Relaxed crystal structures

KSeS (I-42d), relaxed in r2SCAN+rVV10:
{"group": "I-42d", "cell": {"a": 10.503, "c": 12.746}, "sites": [["K", "8c", 0, 0, 0.16], ["K", "8d", 0.7186, 0.25, 0.125], ["S", "16e", 0.2524, 0.0403, 0.0374], ["Se", "16e", 0.3896, 0.1376, 0.1411]]}

KTeSe (I-42d), relaxed in r2SCAN+rVV10:
{"group": "I-42d", "cell": {"a": 11.157, "c": 13.48}, "sites": [["K", "8c", 0, 0, 0.1582], ["K", "8d", 0.7319, 0.25, 0.125], ["Se", "16e", 0.2449, 0.0235, 0.0276], ["Te", "16e", 0.3898, 0.1276, 0.1437]]}

KTeS (I-42d), relaxed in r2SCAN+rVV10:
{"group": "I-42d", "cell": {"a": 10.851, "c": 13.247}, "sites": [["K", "8c", 0, 0, 0.1479], ["K", "8d", 0.7371, 0.25, 0.125], ["S", "16e", 0.25, 0.0227, 0.025], ["Te", "16e", 0.386, 0.1231, 0.1402]]}

KTeSe (I-42d), relaxed in r2SCAN:
{"group": "I-42d", "cell": {"a": 11.3, "c": 13.701}, "sites": [["K", "8c", 0, 0, 0.1594], ["K", "8d", 0.7343, 0.25, 0.125], ["Se", "16e", 0.2459, 0.0253, 0.03], ["Te", "16e", 0.3887, 0.1293, 0.1437]]}

KTeSe (C2/c), relaxed in r2SCAN+rVV10:
{"group": "C2/c", "cell": {"a": 18.848, "b": 4.747, "c": 9.765, "beta": 92.11}, "sites": [["K", "8f", 0.1683, 0.4993, 0.6275], ["Se", "8f", 0.1573, 0.9883, 0.3714], ["Te", "8f", 0.0417, 0.2691, 0.3653]]}

KTeSe (P41212), relaxed in r2SCAN+rVV10:
{"group": "P4_12_12", "cell": {"a": 6.039, "c": 25.362}, "sites": [["K", "8b", 1.0409, 0.897, 0.1154], ["Se", "8b", -0.047, 0.3931, 0.078], ["Te", "8b", 0.2122, 0.5354, 0.005]]}
